Relaxed structures from a DFT study of B in place of Al paired with Sc in place of Al at the 180° domain wall on (10-10) in wurtzite AlN

They can include metastable forms and reference structures, such as a clean host or a free molecule. Learned potentials proposed many of the starting structures, and made any amorphous part.

The defect with the wall at one place (Al106BN108Sc), relaxed in r2SCAN+rVV10:
216
Lattice="9.9454 0 0 0 9.3111 0 -0.0006 1.5534 24.2525" pbc="T T T"
N 2.713 2.242 0.935
Al 4.633 2.242 0.941
N 7.687 2.242 0.934
Al 9.607 2.242 0.937
N 2.712 5.345 0.933
Al 4.632 5.345 0.939
N 7.69 5.345 0.931
Al 9.611 5.345 0.928
N 2.713 8.449 0.935
Al 4.633 8.449 0.941
N 7.687 8.449 0.934
Al 9.607 8.448 0.937
N 0.243 0.69 1.807
Al 2.131 0.69 1.798
N 5.216 0.69 1.809
Al 7.105 0.69 1.796
N 0.243 3.795 1.806
Al 2.131 3.794 1.798
N 5.217 3.794 1.808
Al 7.106 3.794 1.795
N 0.243 6.896 1.806
Al 2.131 6.897 1.798
N 5.217 6.896 1.808
Al 7.106 6.896 1.795
N 2.721 0.69 3.598
Al 4.618 0.69 3.605
N 7.695 0.69 3.596
Al 9.591 0.69 3.604
N 2.722 3.794 3.598
Al 4.619 3.794 3.604
N 7.695 3.794 3.595
Al 9.591 3.795 3.603
N 2.722 6.897 3.598
Al 4.619 6.897 3.604
N 7.695 6.897 3.596
Al 9.591 6.896 3.604
N 0.235 2.242 4.495
Al 2.132 2.242 4.488
N 5.208 2.242 4.494
Al 7.105 2.242 4.485
N 0.235 5.346 4.496
Al 2.132 5.345 4.488
N 5.207 5.345 4.494
Al 7.105 5.345 4.485
N 0.235 8.449 4.496
Al 2.131 8.449 4.488
N 5.207 8.449 4.494
Al 7.105 8.45 4.484
N 2.727 2.242 6.285
Al 4.615 2.242 6.294
N 7.701 2.242 6.281
Al 9.589 2.242 6.296
N 2.726 5.346 6.285
Al 4.615 5.345 6.294
N 7.701 5.344 6.28
Al 9.589 5.346 6.298
N 2.726 8.449 6.285
Al 4.615 8.449 6.294
Al 9.589 8.449 6.297
N 7.701 8.45 6.28
Al 7.118 0.691 7.149
Al 7.118 3.793 7.149
Al 7.117 6.897 7.144
N 0.224 0.691 7.164
Al 2.144 0.69 7.155
N 5.197 0.69 7.157
N 0.224 3.793 7.164
Al 2.144 3.793 7.155
N 5.197 3.794 7.157
N 0.222 6.897 7.167
Al 2.143 6.897 7.156
N 5.197 6.897 7.155
Al 0.326 0.692 9.045
N 2.244 0.691 9.034
Al 5.297 0.69 9.036
N 7.219 0.691 9.027
Al 0.326 3.792 9.045
N 2.244 3.793 9.034
Al 5.297 3.794 9.036
N 7.218 3.793 9.028
Al 0.326 6.898 9.049
N 2.244 6.898 9.035
Al 5.298 6.898 9.034
N 7.221 6.898 9.018
Al 2.825 2.242 9.9
N 4.715 2.242 9.905
Al 7.798 2.242 9.895
N 9.687 2.242 9.922
Al 2.824 5.346 9.899
N 4.713 5.347 9.904
Al 7.801 5.349 9.884
N 9.689 5.341 9.92
Al 2.824 8.45 9.899
N 4.713 8.448 9.904
Al 7.801 8.447 9.884
N 9.689 8.454 9.92
Al 0.337 2.242 11.722
N 2.23 2.242 11.7
Al 5.312 2.242 11.7
N 7.211 2.242 11.697
Al 0.337 5.339 11.721
N 2.231 5.346 11.699
Al 5.314 5.347 11.698
N 7.21 5.355 11.673
Al 5.314 8.449 11.698
N 7.21 8.44 11.673
Al 0.336 8.457 11.721
N 2.231 8.45 11.699
Al 2.822 3.795 12.588
N 4.714 3.794 12.582
Al 7.789 3.813 12.575
N 9.696 3.78 12.643
Al 2.821 6.898 12.592
N 4.722 6.898 12.594
Al 7.791 6.898 12.586
N 9.69 6.898 12.599
Al 2.822 10.001 12.588
N 4.714 10.001 12.582
Al 7.789 9.983 12.575
N 9.696 10.016 12.643
N 7.157 3.896 14.327
N 7.157 9.899 14.327
Al 0.381 3.792 14.444
N 2.264 3.806 14.388
Al 5.275 3.809 14.382
Al 0.336 6.898 14.39
N 2.232 6.898 14.385
Al 5.312 6.898 14.388
N 7.205 6.898 14.383
Al 0.381 10.004 14.444
N 2.264 9.99 14.387
Al 5.275 9.986 14.382
Al 2.767 2.242 15.31
N 4.706 2.242 15.301
Sc 7.81 2.242 15.327
N 9.69 5.347 15.282
Al 2.828 5.357 15.288
N 4.716 5.357 15.293
Al 7.791 5.367 15.277
Al 2.828 8.439 15.288
N 4.716 8.439 15.293
Al 7.791 8.428 15.277
N 9.689 8.449 15.282
N 9.901 2.243 15.495
B 0.414 2.243 17.067
N 2.061 2.243 17.097
Al 5.264 2.243 17.109
Al 0.336 5.308 17.062
Al 5.306 5.335 17.082
N 7.222 5.327 17.084
N 2.224 5.35 17.072
N 2.224 8.446 17.072
Al 0.335 8.488 17.062
Al 5.306 8.461 17.082
N 7.222 8.469 17.084
N 7.119 2.243 17.224
N 9.766 3.626 17.866
N 9.766 10.171 17.866
Al 2.762 3.787 17.968
N 4.664 3.796 17.971
Al 7.834 3.769 17.987
Al 2.823 6.898 17.965
N 4.727 6.898 17.968
Al 7.796 6.898 17.969
N 9.694 6.898 17.953
Al 2.763 10.009 17.968
N 4.664 10 17.971
Al 7.834 10.028 17.987
Al 0.34 3.755 19.721
Al 0.341 6.898 19.743
Al 0.34 10.042 19.72
N 2.228 3.791 19.768
Al 5.305 3.795 19.752
N 7.215 3.803 19.767
N 2.237 6.898 19.756
Al 5.307 6.898 19.762
N 7.207 6.898 19.76
N 2.228 10.005 19.768
Al 5.305 10.002 19.752
N 7.215 9.993 19.767
Al 2.825 5.345 20.646
Al 7.801 5.349 20.648
N 9.698 5.329 20.613
Al 7.801 8.448 20.648
Al 2.825 8.452 20.646
N 9.698 8.467 20.613
Al 2.831 2.243 20.651
N 4.727 2.243 20.653
Al 7.794 2.243 20.654
N 9.686 2.243 20.654
N 4.721 5.345 20.653
N 4.721 8.452 20.653
Al 0.34 2.243 22.447
N 2.229 2.243 22.443
N 7.199 2.243 22.445
Al 0.339 5.34 22.429
N 2.226 5.346 22.438
N 7.202 5.347 22.441
N 7.202 8.45 22.441
Al 0.339 8.457 22.429
N 2.226 8.451 22.438
Al 5.312 2.243 22.453
Al 5.313 5.346 22.45
Al 5.313 8.451 22.45
Al 2.81 3.796 23.309
N 4.73 3.796 23.315
Al 7.784 3.795 23.308
N 9.703 3.796 23.309
Al 2.808 6.899 23.307
N 4.73 6.899 23.313
Al 7.784 6.899 23.306
N 9.703 6.899 23.293
Al 2.81 10.001 23.309
N 4.73 10.001 23.315
Al 7.784 10.002 23.309
N 9.703 10.001 23.309

The defect with the wall at one place (Al106BN108Sc), relaxed in r2SCAN+rVV10:
216
Lattice="9.9454 0 0 0 9.3111 0 -0.0006 1.5534 24.2525" pbc="T T T"
N 2.717 2.241 0.94
Al 4.636 2.241 0.945
N 7.692 2.241 0.924
Al 9.612 2.241 0.949
N 2.718 5.345 0.94
Al 4.638 5.346 0.946
N 7.691 5.346 0.935
Al 9.612 5.345 0.948
N 2.718 8.448 0.94
Al 4.638 8.448 0.946
N 7.691 8.448 0.935
Al 9.612 8.448 0.948
N 0.25 0.687 1.821
Al 2.137 0.689 1.807
N 5.22 0.69 1.813
Al 7.109 0.694 1.789
N 0.25 3.795 1.821
Al 2.137 3.794 1.807
N 5.22 3.793 1.813
Al 7.109 3.789 1.788
N 0.247 6.897 1.823
Al 2.137 6.897 1.807
N 5.223 6.897 1.815
Al 7.111 6.897 1.8
N 2.727 0.689 3.608
Al 4.622 0.691 3.609
N 7.702 0.7 3.575
Al 9.596 0.684 3.619
N 2.727 3.794 3.608
Al 4.622 3.792 3.609
N 7.702 3.783 3.575
Al 9.596 3.798 3.619
N 2.733 6.897 3.604
Al 4.626 6.897 3.61
N 7.696 6.897 3.604
Al 9.594 6.897 3.621
N 0.239 2.241 4.507
Al 2.139 2.241 4.503
N 5.218 2.241 4.5
Al 7.12 2.241 4.49
Al 2.143 5.349 4.502
N 5.209 5.343 4.505
Al 7.113 5.323 4.473
N 0.25 5.356 4.521
N 0.25 8.438 4.521
Al 2.143 8.444 4.502
N 5.209 8.451 4.505
Al 7.113 8.471 4.473
N 7.753 5.219 6.218
N 7.753 8.575 6.218
N 2.735 2.241 6.295
Al 4.627 2.241 6.292
N 7.699 2.241 6.289
Al 9.597 2.241 6.301
Al 9.624 5.326 6.327
N 2.693 5.358 6.307
Al 4.605 5.353 6.299
N 2.694 8.436 6.306
Al 4.605 8.441 6.299
Al 9.624 8.468 6.327
N 0.262 0.704 7.199
Al 2.147 0.694 7.196
N 5.206 0.686 7.19
Al 7.107 0.714 7.182
N 0.262 3.779 7.199
Al 2.147 3.789 7.196
N 5.206 3.796 7.19
Al 7.107 3.769 7.182
Al 2.081 6.897 7.237
N 5.168 6.897 7.197
Sc 7.26 6.897 7.242
N 0.118 6.897 7.382
Al 9.604 0.647 8.97
N 2.725 0.674 8.994
Al 4.636 0.677 8.988
N 7.709 0.685 8.979
N 2.725 3.809 8.994
Al 4.636 3.806 8.988
N 7.709 3.799 8.979
Al 9.604 3.836 8.97
N 2.748 6.897 8.986
Al 4.623 6.897 8.985
B 9.562 6.897 9.076
N 7.974 6.897 9.179
N 0.194 5.509 9.794
N 0.194 8.285 9.794
N 0.242 2.242 9.864
Al 2.144 2.242 9.874
N 5.22 2.242 9.872
Al 7.121 2.242 9.875
Al 7.178 5.346 9.92
Al 2.11 5.38 9.859
N 5.267 5.361 9.871
Al 2.11 8.414 9.859
N 5.267 8.433 9.871
Al 7.178 8.449 9.92
N 2.73 5.349 11.648
Al 9.603 5.381 11.641
N 2.73 8.445 11.648
Al 9.603 8.414 11.641
N 2.736 2.242 11.664
Al 4.633 2.242 11.666
N 7.705 2.242 11.669
Al 9.603 2.242 11.655
Al 4.638 5.349 11.659
N 7.713 5.336 11.71
Al 4.638 8.445 11.659
N 7.713 8.458 11.71
N 0.249 3.809 12.526
Al 2.145 3.798 12.543
N 0.249 9.985 12.526
Al 2.145 9.997 12.543
N 5.217 3.795 12.559
Al 7.114 3.787 12.57
N 0.254 6.897 12.568
Al 2.147 6.897 12.553
N 5.218 6.897 12.564
Al 7.114 6.897 12.575
N 5.217 9.999 12.559
Al 7.114 10.007 12.57
N 2.739 3.796 14.34
Al 9.605 3.799 14.34
N 2.742 6.897 14.347
N 2.739 9.999 14.34
Al 9.605 9.996 14.34
Al 4.627 3.795 14.358
N 7.716 3.79 14.358
Al 4.629 6.897 14.363
N 7.714 6.897 14.363
Al 9.602 6.897 14.361
Al 4.627 10 14.358
N 7.716 10.005 14.358
N 0.241 2.242 15.202
Al 2.158 2.242 15.207
N 5.209 2.242 15.222
Al 7.132 2.242 15.225
N 0.239 5.343 15.218
Al 2.157 5.346 15.214
N 5.21 5.344 15.224
Al 7.131 5.343 15.223
Al 2.157 8.449 15.214
N 0.239 8.451 15.218
N 5.21 8.451 15.224
Al 7.131 8.452 15.223
Al 0.333 2.242 17.088
N 2.253 2.242 17.087
Al 5.305 2.242 17.102
N 7.225 2.242 17.1
Al 0.335 5.345 17.098
N 2.255 5.346 17.093
Al 5.306 5.345 17.104
N 7.226 5.345 17.1
N 2.255 8.45 17.093
Al 0.335 8.451 17.098
Al 5.306 8.45 17.103
N 7.226 8.45 17.1
Al 2.834 3.793 17.956
N 4.722 3.794 17.97
Al 7.809 3.794 17.96
N 9.697 3.792 17.965
Al 2.836 6.898 17.957
N 4.723 6.898 17.97
Al 7.809 6.898 17.96
N 9.697 6.898 17.966
Al 2.834 10.002 17.956
N 4.722 10.002 17.97
Al 7.809 10.002 17.96
N 9.697 10.004 17.965
Al 0.348 3.793 19.763
N 2.244 3.794 19.756
Al 5.32 3.794 19.766
N 7.217 3.794 19.759
Al 0.348 6.898 19.764
N 2.244 6.898 19.757
Al 5.32 6.898 19.767
N 7.217 6.898 19.758
Al 0.348 10.003 19.763
N 2.244 10.002 19.756
Al 5.32 10.002 19.766
N 7.217 10.001 19.758
Al 2.834 2.242 20.647
Al 7.807 2.242 20.647
Al 2.834 5.346 20.647
Al 7.807 5.347 20.646
Al 7.807 8.45 20.647
Al 2.834 8.45 20.647
N 4.73 2.242 20.655
N 9.703 2.242 20.654
N 4.73 5.346 20.655
N 9.704 5.346 20.653
N 4.73 8.45 20.655
N 9.704 8.45 20.654
N 2.237 2.242 22.443
N 7.21 2.242 22.441
N 2.237 5.347 22.442
N 7.21 5.347 22.441
N 7.209 8.45 22.442
N 2.237 8.45 22.443
Al 0.35 2.242 22.455
Al 5.321 2.243 22.456
Al 0.35 5.346 22.455
Al 5.321 5.346 22.456
Al 5.321 8.45 22.456
Al 0.349 8.45 22.455
Al 2.817 3.794 23.313
N 4.737 3.794 23.319
Al 7.796 3.794 23.305
N 9.716 3.794 23.32
Al 2.818 6.898 23.313
N 4.738 6.898 23.319
Al 7.793 6.899 23.31
N 9.713 6.898 23.32
Al 2.818 10.002 23.313
N 4.739 10.002 23.32
Al 7.793 10.001 23.31
N 9.713 10.002 23.32

The defect with the wall at one place (Al106BN108Sc), relaxed in r2SCAN+rVV10:
216
Lattice="9.9454 0 0 0 9.3111 0 -0.0006 1.5534 24.2525" pbc="T T T"
N 2.705 2.242 0.934
Al 4.626 2.242 0.94
N 7.679 2.241 0.933
Al 9.6 2.242 0.945
N 2.705 5.346 0.934
Al 4.626 5.346 0.94
N 7.68 5.347 0.933
Al 9.6 5.346 0.945
N 2.705 8.45 0.934
Al 4.626 8.45 0.941
N 7.679 8.45 0.933
Al 9.599 8.45 0.944
N 0.235 0.69 1.817
Al 2.123 0.69 1.799
N 5.208 0.691 1.809
Al 7.096 0.69 1.797
N 0.235 3.794 1.818
Al 2.123 3.794 1.798
N 5.208 3.794 1.808
Al 7.097 3.794 1.793
N 0.235 6.898 1.816
Al 2.123 6.898 1.798
N 5.208 6.897 1.809
Al 7.096 6.898 1.796
N 2.711 0.69 3.599
Al 4.609 0.691 3.604
N 7.685 0.69 3.597
Al 9.581 0.69 3.615
N 2.711 3.794 3.599
Al 4.608 3.794 3.602
N 7.688 3.794 3.59
Al 9.584 3.794 3.619
N 2.711 6.899 3.599
Al 4.609 6.897 3.604
N 7.685 6.898 3.597
Al 9.581 6.899 3.614
N 0.225 2.238 4.512
Al 2.12 2.242 4.489
N 5.198 2.244 4.492
Al 7.097 2.246 4.479
Al 2.12 5.347 4.489
N 5.198 5.344 4.492
Al 7.097 5.342 4.479
N 0.225 5.351 4.511
N 0.22 8.45 4.514
Al 2.116 8.45 4.489
N 5.199 8.45 4.49
Al 7.096 8.45 4.487
N 2.714 2.245 6.284
Al 4.601 2.248 6.291
N 7.694 2.247 6.269
Al 9.582 2.233 6.319
N 2.714 5.344 6.284
Al 4.601 5.341 6.291
N 7.694 5.341 6.268
Al 9.582 5.356 6.319
N 2.708 8.45 6.282
Al 4.593 8.45 6.283
N 7.686 8.45 6.29
Al 9.58 8.45 6.323
N 5.163 0.688 7.145
Al 7.082 0.708 7.125
N 5.163 6.901 7.145
Al 7.082 6.88 7.125
N 0.22 0.679 7.214
Al 2.146 0.691 7.159
N 0.214 3.794 7.17
Al 2.134 3.794 7.155
N 5.194 3.794 7.162
Al 7.117 3.794 7.151
N 0.22 6.909 7.214
Al 2.146 6.898 7.159
N 2.291 0.702 9.034
Al 5.261 0.705 9.028
N 7.171 0.794 8.975
Al 0.328 3.794 9.047
N 2.244 3.795 9.032
Al 5.308 3.795 9.043
N 7.223 3.794 9.032
N 7.171 6.795 8.975
N 2.292 6.887 9.034
Al 5.261 6.884 9.028
Al 0.39 0.688 9.106
Al 0.39 6.901 9.106
N 9.693 2.241 9.912
Al 2.84 2.256 9.906
N 4.717 2.254 9.919
Al 7.804 2.263 9.894
Al 2.84 5.333 9.906
N 4.717 5.335 9.919
Al 7.804 5.326 9.894
N 9.693 5.347 9.912
Al 2.785 8.45 9.931
N 4.708 8.45 9.928
Sc 7.819 8.45 9.934
N 9.905 8.45 10.125
Al 0.346 2.205 11.694
N 2.233 2.247 11.696
Al 5.318 2.231 11.71
N 7.232 2.223 11.708
N 2.233 5.343 11.696
Al 0.346 5.384 11.694
Al 5.318 5.358 11.71
N 7.232 5.366 11.708
B 0.425 8.45 11.702
N 2.068 8.45 11.722
Al 5.278 8.45 11.736
N 7.13 8.45 11.842
N 9.775 7.068 12.493
N 9.775 9.832 12.493
Al 2.83 3.795 12.588
N 4.735 3.795 12.591
Al 7.802 3.795 12.593
N 9.701 3.795 12.579
Al 2.77 6.906 12.592
N 4.673 6.897 12.594
Al 7.841 6.925 12.608
Al 2.77 9.995 12.592
N 4.673 10.003 12.594
Al 7.841 9.975 12.608
Al 0.349 6.938 14.345
Al 0.349 9.962 14.345
Al 0.349 3.795 14.368
N 2.245 3.795 14.38
Al 5.316 3.795 14.385
N 7.214 3.795 14.384
N 2.236 6.902 14.392
Al 5.314 6.898 14.374
N 7.223 6.891 14.389
N 2.236 9.999 14.392
Al 5.314 10.002 14.374
N 7.223 10.01 14.389
N 9.704 2.226 15.238
N 9.704 5.364 15.238
Al 2.829 2.241 15.274
N 4.728 2.241 15.276
Al 7.805 2.245 15.277
Al 2.829 5.349 15.274
N 4.728 5.348 15.276
Al 7.805 5.345 15.277
Al 2.835 8.45 15.28
N 4.734 8.45 15.276
Al 7.798 8.45 15.282
N 9.693 8.45 15.279
Al 0.342 2.236 17.047
Al 0.342 5.354 17.047
N 2.239 2.243 17.064
Al 5.316 2.243 17.067
N 7.215 2.244 17.068
N 2.239 5.347 17.064
Al 5.316 5.347 17.067
N 7.215 5.346 17.068
Al 0.343 8.451 17.065
N 2.241 8.451 17.069
Al 5.315 8.451 17.07
N 7.211 8.451 17.072
N 9.7 3.795 17.942
Al 2.826 3.795 17.959
N 4.725 3.795 17.962
Al 7.802 3.795 17.961
Al 2.827 6.898 17.962
N 4.725 6.898 17.964
Al 7.801 6.898 17.963
N 9.698 6.897 17.958
Al 2.827 10.004 17.962
N 4.725 10.003 17.964
Al 7.801 10.003 17.963
N 9.698 10.004 17.958
Al 0.337 3.795 19.745
N 2.236 3.795 19.751
Al 5.31 3.795 19.756
N 7.211 3.795 19.753
Al 0.338 6.898 19.753
N 2.236 6.899 19.754
Al 5.31 6.899 19.757
N 7.21 6.899 19.755
Al 0.338 10.004 19.753
N 2.236 10.003 19.754
Al 5.31 10.003 19.757
N 7.21 10.003 19.755
Al 2.826 2.244 20.644
Al 7.8 2.244 20.645
N 9.695 2.245 20.647
Al 2.826 5.346 20.644
Al 7.8 5.347 20.645
N 9.695 5.345 20.647
Al 2.826 8.451 20.645
Al 7.8 8.451 20.645
N 9.695 8.451 20.649
N 4.722 2.244 20.651
N 4.722 5.346 20.651
N 4.722 8.451 20.651
Al 0.338 2.244 22.449
N 2.226 2.244 22.438
N 7.199 2.244 22.439
Al 0.338 5.346 22.449
N 2.226 5.347 22.438
N 7.199 5.347 22.439
N 2.226 8.451 22.439
N 7.199 8.451 22.439
Al 5.31 2.244 22.451
Al 5.31 5.347 22.451
Al 0.338 8.451 22.45
Al 5.31 8.451 22.451
Al 2.807 3.795 23.308
N 4.727 3.795 23.315
Al 7.782 3.795 23.308
N 9.702 3.796 23.317
Al 2.807 6.899 23.308
N 4.727 6.899 23.314
Al 7.782 6.899 23.308
N 9.702 6.898 23.316
Al 2.807 10.003 23.308
N 4.727 10.003 23.315
Al 7.781 10.003 23.308
N 9.702 10.003 23.316

The defect with the wall at one place (Al106BN108Sc), relaxed in r2SCAN+rVV10:
216
Lattice="9.9454 0 0 0 9.3111 0 -0.0006 1.5534 24.2525" pbc="T T T"
N 2.712 2.241 0.937
Al 4.632 2.241 0.942
N 7.685 2.24 0.93
Al 9.606 2.242 0.941
N 2.712 5.346 0.937
Al 4.632 5.346 0.942
N 7.685 5.347 0.93
Al 9.606 5.345 0.941
N 2.712 8.449 0.936
Al 4.632 8.449 0.942
N 7.686 8.449 0.931
Al 9.606 8.449 0.94
N 0.243 0.69 1.812
Al 2.131 0.69 1.802
N 5.215 0.689 1.811
Al 7.104 0.689 1.796
N 0.243 3.793 1.812
Al 2.131 3.794 1.802
N 5.214 3.794 1.81
Al 7.103 3.794 1.789
N 0.243 6.898 1.812
Al 2.131 6.897 1.801
N 5.215 6.898 1.811
Al 7.104 6.898 1.795
N 2.721 0.689 3.602
Al 4.617 0.689 3.607
N 7.694 0.689 3.594
Al 9.59 0.689 3.608
N 2.72 3.794 3.603
Al 4.615 3.794 3.606
N 7.696 3.794 3.582
Al 9.591 3.794 3.609
N 2.721 6.899 3.602
Al 4.617 6.898 3.607
N 7.694 6.899 3.594
Al 9.59 6.898 3.608
N 0.237 2.239 4.503
Al 2.135 2.24 4.499
N 5.206 2.242 4.497
Al 7.106 2.247 4.476
N 0.237 5.348 4.503
Al 2.135 5.347 4.499
N 5.206 5.346 4.497
Al 7.106 5.34 4.476
N 0.234 8.449 4.505
Al 2.134 8.449 4.499
N 5.209 8.449 4.5
Al 7.108 8.449 4.49
N 2.721 2.24 6.297
Al 4.62 2.243 6.295
Al 9.593 2.236 6.299
N 7.696 2.254 6.257
N 2.721 5.348 6.297
Al 4.62 5.345 6.295
N 7.696 5.334 6.257
Al 9.593 5.351 6.299
N 2.728 8.449 6.293
Al 4.624 8.449 6.296
N 7.689 8.449 6.29
Al 9.591 8.449 6.302
N 0.247 0.678 7.206
Al 2.136 0.684 7.189
N 5.199 0.691 7.198
Al 7.101 0.716 7.152
N 0.232 3.794 7.189
Al 2.128 3.794 7.184
N 5.212 3.794 7.187
Al 7.11 3.794 7.17
N 0.247 6.91 7.206
Al 2.136 6.903 7.189
N 5.199 6.896 7.198
Al 7.101 6.872 7.152
N 7.754 0.83 8.889
N 7.754 6.757 8.889
N 2.692 0.673 9.002
Al 4.595 0.68 9.003
Al 9.615 0.719 9.013
N 2.737 3.794 8.974
Al 4.62 3.794 8.986
N 7.697 3.794 8.971
Al 9.583 3.794 8.987
N 2.692 6.915 9.002
Al 4.595 6.908 9.003
Al 9.615 6.869 9.012
Al 7.11 2.267 9.838
Al 7.11 5.321 9.838
N 5.19 2.24 9.857
N 0.244 2.261 9.852
Al 2.151 2.252 9.852
N 0.244 5.327 9.852
Al 2.151 5.336 9.852
N 5.19 5.348 9.857
Al 2.057 8.45 9.899
N 5.138 8.45 9.89
Sc 7.27 8.449 9.883
N 0.105 8.45 10.048
Al 0.325 2.202 11.716
N 2.238 2.245 11.729
Al 5.289 2.226 11.735
N 7.23 2.219 11.727
N 2.238 5.343 11.729
Al 0.325 5.387 11.716
Al 5.289 5.362 11.735
N 7.23 5.369 11.727
B 0.386 8.45 11.755
N 2.022 8.45 11.774
Al 5.267 8.45 11.761
N 7.132 8.45 11.896
N 9.756 7.075 12.492
N 9.756 9.825 12.492
Al 2.828 3.794 12.586
N 4.722 3.794 12.592
Al 7.796 3.794 12.581
N 9.686 3.794 12.578
Al 2.764 6.905 12.592
N 4.654 6.902 12.598
Al 7.839 6.924 12.608
Al 2.764 9.995 12.592
N 4.654 9.997 12.598
Al 7.839 9.976 12.608
Al 0.346 3.794 14.369
N 2.239 3.794 14.382
Al 5.314 3.794 14.388
N 7.208 3.794 14.381
Al 0.344 6.938 14.351
N 2.229 6.902 14.395
Al 5.312 6.898 14.38
N 7.217 6.886 14.394
Al 0.344 9.961 14.351
N 2.229 9.998 14.395
Al 5.312 10.002 14.38
N 7.217 10.014 14.394
N 9.699 2.226 15.236
N 9.699 5.363 15.236
Al 2.823 2.241 15.274
N 4.722 2.241 15.275
Al 7.798 2.247 15.276
Al 2.823 5.348 15.274
N 4.722 5.348 15.275
Al 7.798 5.342 15.276
Al 2.829 8.45 15.281
N 4.729 8.45 15.277
Al 7.79 8.45 15.281
N 9.686 8.45 15.28
Al 0.339 2.236 17.047
Al 0.339 5.353 17.047
N 2.235 2.242 17.065
Al 5.313 2.243 17.068
N 7.212 2.245 17.069
N 2.235 5.347 17.065
Al 5.313 5.346 17.068
N 7.212 5.344 17.069
Al 0.339 8.45 17.066
N 2.238 8.45 17.071
Al 5.312 8.45 17.072
N 7.208 8.45 17.073
N 9.698 3.795 17.941
Al 2.823 3.795 17.959
N 4.722 3.795 17.962
Al 7.8 3.795 17.962
Al 2.825 6.897 17.963
N 4.723 6.897 17.964
Al 7.798 6.897 17.962
N 9.696 6.897 17.957
Al 2.825 10.003 17.963
N 4.723 10.003 17.964
Al 7.798 10.003 17.962
N 9.696 10.004 17.957
Al 0.337 3.795 19.744
N 2.236 3.795 19.752
Al 5.31 3.795 19.756
N 7.21 3.795 19.754
Al 0.337 6.897 19.753
N 2.236 6.898 19.755
Al 5.31 6.898 19.758
N 7.209 6.898 19.755
Al 0.337 10.003 19.753
N 2.236 10.003 19.755
Al 5.31 10.002 19.758
N 7.209 10.003 19.755
Al 2.827 2.244 20.645
Al 7.8 2.243 20.644
N 9.696 2.245 20.646
Al 2.827 5.346 20.645
Al 7.8 5.346 20.645
N 9.696 5.345 20.646
Al 2.827 8.45 20.645
Al 7.8 8.45 20.644
N 9.696 8.45 20.647
N 4.723 2.244 20.651
N 4.723 5.346 20.652
N 4.723 8.45 20.652
Al 0.341 2.244 22.447
N 2.229 2.243 22.439
N 7.202 2.243 22.438
Al 0.341 5.346 22.447
N 2.229 5.346 22.439
N 7.202 5.347 22.438
Al 0.341 8.45 22.448
N 2.229 8.45 22.44
N 7.202 8.451 22.438
Al 5.313 2.243 22.451
Al 5.313 5.346 22.451
Al 5.313 8.45 22.451
Al 2.811 3.795 23.31
N 4.731 3.795 23.316
Al 7.785 3.794 23.306
N 9.705 3.795 23.314
Al 2.811 6.898 23.309
N 4.731 6.899 23.316
Al 7.785 6.899 23.306
N 9.706 6.898 23.313
Al 2.811 10.003 23.309
N 4.731 10.003 23.316
Al 7.785 10.002 23.306
N 9.705 10.003 23.313
